Relaxed structures: P4/mmm MnPt(110) on Ibam Ba2ZnBi2(011)

4 cells of MnPt(110) on 1 of Ba2ZnBi2(011), with [001] along [100]; the film is strained by +0.4% and +0.1% in the plane and −0.2% along its normal. The learned potential PET-MAD placed the film on the substrate, for up to three pairs of terminations. DFT then relaxed up to 6 Å on each side of the interface, with the rest of the substrate held and the rest of the film rigid, and the same atoms of each slab alone.

The interface (14 Ba, 14 Bi, 24 Mn, 24 Pt and 7 Zn atoms), relaxed in r2SCAN+rVV10:
83
Lattice="7.3039 0 0 3.6519 8.0205 0 0 0 46.08" pbc="T T F"
Bi 5.774 3.57 6.82
Ba 2.049 3.304 7.115
Zn 6.791 5.756 7.833
Ba 5.768 0.446 8.552
Bi 2.145 0.104 8.681
Bi 8.78 5.234 10.018
Ba 5.037 4.831 10.316
Zn 7.271 7.41 10.98
Ba 1.513 1.924 11.735
Bi 5.179 1.633 11.878
Bi 5.776 6.742 13.314
Ba 9.443 6.451 13.457
Zn 3.652 0.962 14.187
Ba 5.791 3.493 14.916
Bi 2.124 3.202 15.06
Bi 5.179 0.29 16.495
Ba 5.165 8.02 16.639
Zn 3.652 2.53 17.368
Ba 8.817 5.062 18.097
Bi 5.179 4.77 18.241
Bi 2.124 1.859 19.676
Ba 5.791 1.568 19.82
Zn 3.652 4.099 20.549
Ba 5.791 6.63 21.279
Bi 9.428 6.339 21.422
Ba 8.734 3.183 22.807
Bi 5.131 3.394 22.985
Zn 3.66 5.554 24.003
Ba 5.437 0.178 24.361
Bi 5.287 8.015 24.419
Ba 6.47 5.399 26.261
Ba 2.97 2.485 26.436
Bi 2.725 5.879 27.045
Bi 6.451 2.13 27.223
Zn 4.712 7.985 27.343
Pt 2.733 0.022 29.242
Pt 6.45 0.025 29.286
Mn 4.55 2.005 29.338
Mn 1.025 2.054 29.317
Pt 2.779 4.032 29.303
Pt 6.432 4.042 29.333
Mn 4.656 5.997 29.268
Mn 8.191 6.062 29.269
Mn 4.585 0.021 31.231
Mn 0.966 0.022 31.255
Pt 2.781 2.044 31.274
Pt 6.435 2.001 31.303
Mn 4.6 4.04 31.256
Mn 8.265 4.043 31.257
Pt 6.434 6.023 31.268
Pt 2.779 6.086 31.262
Pt 2.782 0.024 33.254
Pt 6.425 0.024 33.281
Mn 0.96 2.032 33.265
Mn 4.601 2.032 33.265
Pt 6.43 4.029 33.268
Pt 2.781 4.054 33.263
Mn 4.608 6.045 33.259
Mn 8.256 6.042 33.259
Mn 0.954 0.027 35.254
Mn 4.605 0.027 35.254
Pt 2.78 2.032 35.254
Pt 6.431 2.032 35.254
Mn 4.606 4.037 35.254
Mn 8.257 4.037 35.254
Pt 2.78 6.042 35.254
Pt 6.431 6.042 35.254
Pt 2.779 0.027 37.247
Pt 6.431 0.027 37.247
Mn 0.954 2.032 37.247
Mn 4.605 2.032 37.247
Pt 2.78 4.037 37.247
Pt 6.431 4.037 37.247
Mn 4.606 6.042 37.247
Mn 8.257 6.042 37.247
Mn 0.954 0.027 39.24
Mn 4.605 0.027 39.24
Pt 2.78 2.032 39.24
Pt 6.431 2.032 39.24
Mn 4.606 4.037 39.24
Mn 8.257 4.037 39.24
Pt 2.78 6.042 39.24
Pt 6.431 6.042 39.24

The slab of Ibam Ba2ZnBi2(011) alone (14 Ba, 14 Bi and 7 Zn atoms), relaxed in r2SCAN+rVV10:
35
Lattice="7.3039 0 0 3.6519 8.0205 0 0 0 34.56" pbc="T T F"
Bi 5.774 3.57 6.74
Ba 2.049 3.304 7.036
Zn 6.791 5.756 7.754
Ba 5.768 0.446 8.472
Bi 2.145 0.104 8.602
Bi 8.78 5.234 9.939
Ba 5.037 4.831 10.237
Zn 7.271 7.41 10.901
Ba 1.513 1.924 11.655
Bi 5.179 1.633 11.799
Bi 5.776 6.742 13.235
Ba 9.443 6.451 13.378
Zn 3.652 0.962 14.107
Ba 5.791 3.493 14.837
Bi 2.124 3.202 14.98
Bi 5.179 0.29 16.416
Ba 5.165 8.02 16.56
Zn 3.652 2.53 17.289
Ba 8.817 5.062 18.018
Bi 5.179 4.77 18.162
Bi 2.124 1.859 19.597
Ba 5.791 1.568 19.741
Zn 3.652 4.099 20.47
Ba 5.791 6.63 21.199
Bi 9.428 6.339 21.343
Bi 5.204 3.462 22.748
Ba 1.513 3.112 22.927
Zn 3.613 5.673 23.685
Ba 5.06 0.242 24.279
Bi 5.154 7.849 24.635
Bi 9.461 4.938 25.976
Ba 5.774 4.635 26.081
Zn 10.47 7.309 26.814
Ba 2.026 1.76 27.531
Bi 5.729 1.501 27.722

The strained slab of P4/mmm MnPt(110) alone (24 Mn and 24 Pt atoms), relaxed in r2SCAN+rVV10:
48
Lattice="7.3039 0 0 3.6519 8.0205 0 0 0 23.04" pbc="T T F"
Mn 0.952 1.982 6.468
Mn 4.604 1.982 6.468
Mn 4.604 5.993 6.468
Mn 8.256 5.993 6.468
Pt 2.775 3.988 6.636
Pt 6.427 3.988 6.636
Pt 6.427 7.998 6.636
Pt 10.079 7.998 6.636
Pt 2.776 1.983 8.533
Pt 6.428 1.983 8.533
Mn 4.603 3.989 8.523
Mn 8.255 3.989 8.523
Pt 2.776 5.994 8.533
Pt 6.428 5.994 8.533
Mn 4.603 7.999 8.523
Mn 8.255 7.999 8.523
Mn 0.951 1.983 10.519
Mn 4.603 1.983 10.519
Pt 2.777 3.988 10.527
Pt 6.429 3.988 10.527
Mn 4.603 5.993 10.519
Mn 8.255 5.993 10.519
Pt 6.429 7.998 10.527
Pt 10.081 7.998 10.527
Pt 2.777 1.983 12.516
Pt 6.429 1.983 12.516
Mn 4.603 3.988 12.516
Mn 8.255 3.988 12.516
Pt 2.777 5.993 12.516
Pt 6.429 5.993 12.516
Mn 4.603 7.998 12.516
Mn 8.255 7.998 12.516
Mn 0.951 1.983 14.51
Mn 4.603 1.983 14.51
Pt 2.777 3.988 14.51
Pt 6.429 3.988 14.51
Mn 4.603 5.993 14.51
Mn 8.255 5.993 14.51
Pt 6.429 7.998 14.51
Pt 10.081 7.998 14.51
Pt 2.777 1.983 16.503
Pt 6.429 1.983 16.503
Mn 4.603 3.988 16.503
Mn 8.255 3.988 16.503
Pt 2.777 5.993 16.503
Pt 6.429 5.993 16.503
Mn 4.603 7.998 16.503
Mn 8.255 7.998 16.503
